Relaxed point defects in La4Bi2O9 (P1)

Each is one defect in a periodic cell, named by the atoms that it adds and removes. Nearby atoms may have rearranged, and its site needn't be the most stable one. Unless it was free, the lattice is the bulk crystal's, which may come from another functional.

One interstitial Se atom (Bi8La16O36Se, charge -2), loosely relaxed in r2SCAN:
61
Lattice="5.2116 -2.9928 8.7856 -6.417 -2.8743 8.8756 0.3817 -11.6773 0.1182" pbc="T T T"
O -0.828 -7.214 1.626
O -1.093 -4.339 1.732
O -0.729 -10.256 1.905
La 0.061 -2.582 3.136
La 0.367 -8.713 3.24
Se 1.697 -5.042 4.238
O -1.263 -12.764 4.434
O -1.171 -7.072 4.455
O 1.063 -1.715 5.056
O 0.832 -9.874 5.171
La 0.052 -11.887 6.365
La -0.295 -6.064 6.424
Bi 2.463 -9.002 6.55
Bi -3.476 -3.089 6.457
Bi 2.302 -2.904 6.512
Bi -3.322 -8.977 6.617
O -1.662 -10.373 7.421
O -1.838 -4.582 7.407
O 4.224 -10.332 7.454
O 4.054 -7.386 7.534
O 4.11 -4.528 7.51
O -4.346 -13.224 7.593
O 1.196 -7.477 7.625
O -4.659 -7.304 7.563
O 1.095 -4.464 7.643
O -1.436 -13.344 7.714
O 4.368 -13.236 7.707
O -1.751 -7.424 7.701
O -4.585 -4.354 7.78
O 1.449 -10.297 7.928
O 1.48 -13.304 8.078
O -4.411 -10.147 8.06
La -0.384 -8.92 8.825
La -3.159 -5.909 8.907
La 2.73 -5.897 8.862
La -0.551 -3.132 8.856
La -6.297 -2.96 8.918
La -2.799 -11.865 8.993
La 3.04 -11.792 9.076
O -1.3 -10.516 10.27
O 3.919 -4.346 10.313
O -1.925 -4.514 10.386
O -1.5 -7.553 10.627
O -1.352 -13.42 10.739
O -4.737 -4.537 10.682
O 1.193 -4.875 10.794
O -4.019 -11.316 11.093
O 1.744 -10.947 11.103
Bi -2.74 -9.378 11.538
Bi 2.951 -14.902 11.598
Bi 3.003 -9.179 11.636
Bi -2.684 -14.945 11.795
La -0.578 -5.878 11.942
La -0.193 -11.798 12.005
O -1.445 -10.044 13.108
O -1.387 -15.812 13.298
O 0.169 -7.012 13.788
O 0.429 -12.994 13.911
La -0.909 -8.767 15.122
La -0.634 -14.664 15.283
La -1.042 -11.611 17.674

One interstitial Se atom (Bi8La16O36Se), loosely relaxed in r2SCAN:
61
Lattice="5.2116 -2.9928 8.7856 -6.417 -2.8743 8.8756 0.3817 -11.6773 0.1182" pbc="T T T"
O -0.856 -7.219 1.594
O -1.058 -4.341 1.685
O -0.699 -10.242 1.857
La -0.004 -2.748 2.971
La 0.368 -8.68 3.22
Se 1.7 -5.022 4.157
O -0.87 -12.721 4.393
O -1.163 -7.076 4.441
O 0.346 -3.996 5.009
O 0.879 -9.856 5.145
La -0.047 -11.69 6.431
La -0.345 -5.951 6.39
Bi -3.535 -3.055 6.495
Bi -3.34 -8.887 6.622
Bi 2.45 -8.931 6.558
Bi 2.415 -3.01 6.592
O 4.195 -10.334 7.44
O -1.876 -4.479 7.423
O 3.997 -4.418 7.405
O -1.638 -10.285 7.453
O 4.06 -7.34 7.544
O 1.172 -7.387 7.601
O -4.646 -7.27 7.589
O 4.276 -13.286 7.675
O -4.401 -13.155 7.656
O -1.492 -13.194 7.675
O 1.433 -13.178 7.744
O -1.765 -7.347 7.699
O 1.195 -4.36 7.795
O -4.626 -4.305 7.858
O 1.418 -10.198 7.962
O -4.413 -10.108 8.035
La -0.397 -8.788 8.847
La -0.589 -2.978 8.753
La 2.704 -5.915 8.888
La -5.937 -14.553 9.023
La -2.842 -11.767 9.005
La 2.991 -11.754 9.024
La -3.141 -5.862 8.976
O 3.98 -4.351 10.241
O -1.351 -10.38 10.342
O -1.772 -4.431 10.344
O -1.319 -13.326 10.654
O -1.544 -7.509 10.657
O -4.559 -4.71 10.836
O 1.401 -5.007 11.021
O -3.985 -11.136 11.133
O 1.76 -11.011 11.092
Bi -2.644 -9.349 11.649
Bi 2.965 -9.241 11.63
Bi -2.618 -14.919 11.718
Bi 3.096 -14.944 11.656
La -0.172 -11.819 12.026
La -0.537 -5.838 11.973
O -1.332 -10.058 13.172
O -1.419 -15.763 13.284
O 0.132 -6.979 13.848
O 0.434 -12.987 13.921
La -0.886 -8.752 15.152
La -0.64 -14.618 15.26
La -1.034 -11.618 17.657

One interstitial Se atom (Bi8La16O36Se, charge +2), loosely relaxed in r2SCAN:
61
Lattice="5.2116 -2.9928 8.7856 -6.417 -2.8743 8.8756 0.3817 -11.6773 0.1182" pbc="T T T"
O -1.037 -1.296 1.612
O -0.888 -4.362 1.78
La 0.232 -2.872 3.195
La -0.518 -8.79 3.286
O -0.758 -12.927 4.528
O 1.114 -10.205 4.498
O -1.327 -6.901 4.477
O 0.85 -4.103 5.088
La -0.043 -11.738 6.423
La -0.223 -5.814 6.439
Bi 2.331 -3.083 6.519
Bi -3.476 -3 6.548
Bi -3.345 -8.799 6.709
Bi 2.635 -8.679 6.672
O -4.383 -13.05 7.516
O -1.579 -10.286 7.462
O 4.151 -10.112 7.469
O -1.765 -4.427 7.452
O 4.053 -4.361 7.475
O 1.43 -13.157 7.609
O 4.085 -7.322 7.603
O -1.456 -13.152 7.699
O 4.352 -13.01 7.726
O 1.353 -10.125 7.703
O -4.596 -7.21 7.714
O -1.643 -7.328 7.797
O 1.261 -7.324 7.763
O 1.254 -4.31 7.918
O -4.553 -4.145 8.036
O -4.405 -10.069 8.115
La -0.134 -14.573 8.931
La -2.855 -11.812 8.95
La 2.852 -11.645 8.9
La -0.364 -8.842 8.893
La -6.172 -8.598 8.969
La -3.021 -5.815 9.011
La 2.821 -5.807 9.012
La -5.998 -14.306 9.06
O -1.546 -4.417 10.346
O 4.259 -10.186 10.445
O -1.861 -10.258 10.472
O 3.779 -13.19 10.645
O -1.246 -13.196 10.69
O -4.601 -12.686 10.779
O -1.517 -7.462 10.826
O 1.467 -10.523 10.916
O 1.577 -5.256 11.078
O -4.158 -5.212 11.159
Bi 2.895 -8.949 11.608
Bi -2.522 -15.021 11.702
Bi 3.107 -15.184 11.834
Bi -2.753 -8.872 11.754
La -0.323 -11.557 12.048
La -0.419 -5.791 12.084
Se -4.058 -12.231 12.409
O -1.511 -9.654 13.228
O -1.261 -15.681 13.288
O 0.213 -6.975 13.928
O 0.337 -12.609 13.99
La -0.659 -14.487 15.256
La -0.78 -8.614 15.287

One interstitial Se atom (Bi8La16O36Se, charge +4), loosely relaxed in r2SCAN:
61
Lattice="5.2116 -2.9928 8.7856 -6.417 -2.8743 8.8756 0.3817 -11.6773 0.1182" pbc="T T T"
La 0.373 -11.598 0.274
O -1.04 -1.448 1.562
O -0.89 -4.438 1.679
O 1.47 -8.06 3.044
La 0.269 -2.98 3.087
La -1.064 -8.724 3.214
Se 2.085 -9.621 3.29
O 0.764 -10.342 4.138
O -1.386 -6.526 4.247
O -1.174 -1.516 4.381
O 1.069 -4.194 4.935
La -0.186 -5.837 6.206
La -0.081 -11.804 6.303
Bi -3.345 -3.186 6.305
Bi 2.368 -3.199 6.394
Bi 2.63 -8.739 6.537
Bi -3.367 -8.864 6.629
O 4.156 -10.22 7.228
O -1.81 -4.395 7.16
O 1.446 -13.21 7.442
O -1.589 -10.31 7.359
O 4.067 -4.484 7.385
O 4.081 -7.445 7.495
O -1.535 -13.165 7.632
O 1.372 -10.176 7.629
O -1.664 -7.311 7.585
O 1.244 -7.343 7.555
O 4.722 -13.009 7.666
O -4.589 -7.297 7.697
O 1.222 -4.366 7.78
O -4.411 -10.293 7.932
O -4.547 -3.998 7.874
La 2.95 -11.782 8.703
La -0.384 -8.796 8.685
La -0.487 -2.896 8.71
La 2.79 -5.898 8.87
La -3.011 -5.829 8.891
La -2.741 -11.824 9.002
O 4.107 -10.204 10.218
O -1.48 -4.476 10.196
O -1.759 -10.254 10.348
O 3.825 -13.324 10.434
O -1.194 -13.185 10.559
O -4.427 -13.129 10.566
O -1.587 -7.46 10.618
O 1.575 -5.271 10.966
O -4.156 -5.123 10.989
O 1.82 -11.005 11.261
Bi 2.782 -8.885 11.347
Bi -2.388 -15.143 11.638
Bi -2.822 -8.916 11.601
Bi 3.149 -15.297 11.795
La -0.28 -11.538 11.976
La -0.336 -5.993 11.964
O -1.565 -9.591 13.106
O -1.097 -15.922 13.192
O 0.585 -7.333 13.715
O 0.256 -12.587 13.926
La -0.705 -14.431 15.03
La -0.767 -8.716 15.171
La -0.98 -11.734 17.663

One interstitial Se atom (Bi8La16O36Se, charge -1, atomic moments summing to 0.8 μB), loosely relaxed in r2SCAN:
61
Lattice="5.2116 -2.9928 8.7856 -6.417 -2.8743 8.8756 0.3817 -11.6773 0.1182" pbc="T T T"
O -0.823 -7.215 1.613
O -1.024 -4.35 1.768
O -0.724 -10.255 1.883
La 0.066 -2.571 3.122
La 0.342 -8.734 3.238
Se 2.011 -4.948 4.322
O -1.254 -12.773 4.425
O -1.064 -6.999 4.414
O 1.058 -1.765 5.076
O 0.829 -9.879 5.163
La 0.048 -11.897 6.353
La -0.29 -6.06 6.437
Bi -3.496 -3.09 6.45
Bi -3.33 -8.974 6.609
Bi 2.456 -9.01 6.552
Bi 2.319 -2.875 6.573
O -1.655 -10.382 7.435
O 4.216 -10.34 7.449
O -1.853 -4.579 7.387
O 4.045 -7.385 7.544
O -4.66 -7.314 7.525
O 4.088 -4.521 7.517
O -4.364 -13.22 7.607
O 1.188 -7.483 7.634
O 1.087 -4.476 7.647
O -1.44 -13.338 7.709
O 4.332 -13.252 7.679
O -1.738 -7.412 7.702
O -4.611 -4.36 7.765
O 1.434 -10.306 7.925
O -4.407 -10.153 8.048
O 1.48 -13.314 8.101
La -0.391 -8.934 8.812
La -3.188 -5.901 8.884
La 2.721 -5.903 8.867
La -0.568 -3.14 8.853
La -6.297 -2.971 8.924
La -2.801 -11.87 8.968
La 3.032 -11.779 9.087
O -1.348 -10.489 10.3
O 3.912 -4.357 10.314
O -1.934 -4.532 10.375
O -1.366 -13.416 10.732
O -1.613 -7.615 10.654
O -4.75 -4.522 10.662
O 1.179 -4.898 10.811
O -4.014 -11.217 11.121
O 1.747 -10.938 11.108
Bi 2.935 -14.925 11.599
Bi -2.739 -9.391 11.566
Bi 3.024 -9.158 11.619
Bi -2.677 -14.951 11.787
La -0.61 -5.897 11.948
La -0.182 -11.814 12.004
O -1.452 -10.06 13.102
O -1.364 -15.808 13.283
O 0.162 -7.015 13.777
O 0.42 -12.978 13.917
La -0.941 -8.76 15.109
La -0.637 -14.663 15.273
La -1.034 -11.622 17.651

One interstitial Se atom (Bi8La16O36Se, charge +1, atomic moments summing to 0.8 μB), loosely relaxed in r2SCAN:
61
Lattice="5.2116 -2.9928 8.7856 -6.417 -2.8743 8.8756 0.3817 -11.6773 0.1182" pbc="T T T"
O -0.678 -10.21 1.808
La -0.038 -2.739 2.945
La 0.33 -8.649 3.242
Se 1.334 -5.469 3.786
O -0.852 -12.734 4.386
O -1.26 -7.126 4.472
O 0.324 -4.319 4.749
O 0.871 -9.835 5.136
La -0.047 -11.678 6.426
La -0.386 -6.006 6.444
Bi 2.471 -8.929 6.544
Bi -3.523 -3.032 6.545
Bi 2.419 -2.995 6.542
Bi -3.325 -8.875 6.668
O 3.974 -4.401 7.345
O -1.87 -4.483 7.447
O -1.623 -10.285 7.492
O 4.207 -10.317 7.46
O 4.078 -7.322 7.535
O 4.24 -13.292 7.602
O 1.187 -7.409 7.602
O -4.629 -7.258 7.646
O -1.476 -13.172 7.718
O 1.448 -13.208 7.678
O -4.397 -13.119 7.694
O 1.161 -4.372 7.682
O -1.75 -7.371 7.792
O 1.426 -10.214 7.932
O -4.617 -4.278 7.919
O -4.412 -10.102 8.062
La 5.374 -8.728 8.823
La -0.574 -2.986 8.765
La -0.341 -8.825 8.876
La 2.702 -5.894 8.854
La -5.967 -14.512 8.974
La -2.826 -11.738 9.032
La 2.987 -11.744 9.005
La -3.141 -5.862 9.029
O 4.003 -4.325 10.216
O -1.329 -10.38 10.38
O 4.308 -10.198 10.397
O -1.746 -4.429 10.357
O 4.067 -7.301 10.457
O -1.358 -13.323 10.684
O -1.485 -7.506 10.745
O -4.482 -4.875 10.942
O 1.393 -4.895 10.948
O 1.719 -11.004 11.042
O -4.019 -10.868 11.208
Bi 3.136 -14.9 11.643
Bi 2.901 -9.253 11.646
Bi -2.618 -14.947 11.73
Bi -2.519 -9.26 11.708
La -0.159 -11.848 12.044
La -0.462 -5.766 12.002
O -1.246 -10.025 13.207
O -1.385 -15.726 13.285
O 0.483 -12.978 13.939
O 0.154 -6.926 13.886
La -0.826 -8.745 15.198
La -0.618 -14.575 15.27

One interstitial Se atom (Bi8La16O36Se, charge +3, atomic moments summing to 0.7 μB), loosely relaxed in r2SCAN:
61
Lattice="5.2116 -2.9928 8.7856 -6.417 -2.8743 8.8756 0.3817 -11.6773 0.1182" pbc="T T T"
O -0.957 -1.386 1.593
O -0.897 -4.421 1.829
La 0.306 -2.924 3.197
La -1.381 -8.811 3.424
Se 2.124 -9.603 3.458
O 0.697 -9.902 4.369
O -1.4 -6.53 4.376
O -0.616 -13.004 4.523
O 0.971 -4.151 5.038
La -0.042 -11.762 6.425
La -0.191 -5.76 6.365
Bi 2.399 -3.104 6.482
Bi -3.443 -3.028 6.554
Bi -3.353 -8.797 6.731
Bi 2.681 -8.709 6.668
O -1.59 -10.266 7.397
O 4.207 -10.172 7.441
O 4.077 -4.418 7.44
O -1.708 -4.394 7.477
O 1.456 -13.181 7.551
O -4.331 -13.087 7.561
O 4.108 -7.387 7.625
O -1.397 -13.13 7.735
O 4.388 -13.08 7.65
O 1.389 -10.136 7.733
O -1.641 -7.31 7.702
O 1.284 -7.316 7.668
O -4.585 -7.246 7.788
O 1.286 -4.305 7.895
O -4.522 -4.195 8.015
O -4.367 -10.089 8.138
La 2.915 -11.741 8.83
La -0.366 -8.789 8.787
La -0.077 -14.579 8.944
La -2.815 -11.824 8.962
La -6.156 -8.689 8.994
La -2.974 -5.802 8.995
La 2.829 -5.819 8.962
La -5.985 -14.35 9.055
O -1.694 -10.27 10.418
O -1.473 -4.437 10.364
O 3.821 -13.297 10.529
O 4.177 -10.227 10.45
O -4.667 -12.702 10.69
O -1.38 -13.254 10.754
O -1.485 -7.474 10.769
O 1.657 -5.282 11.075
O -4.089 -5.182 11.157
O 1.753 -11.067 11.317
Bi 2.853 -8.831 11.438
Bi -2.679 -8.923 11.681
Bi 3.225 -15.258 11.83
Bi -2.431 -15.083 11.756
La -0.332 -11.621 12.105
La -0.335 -5.858 12.071
O -1.468 -9.664 13.202
O -1.142 -15.752 13.295
O 0.293 -7.026 13.925
O 0.367 -12.675 14.004
La -0.581 -14.544 15.26
La -0.734 -8.658 15.286
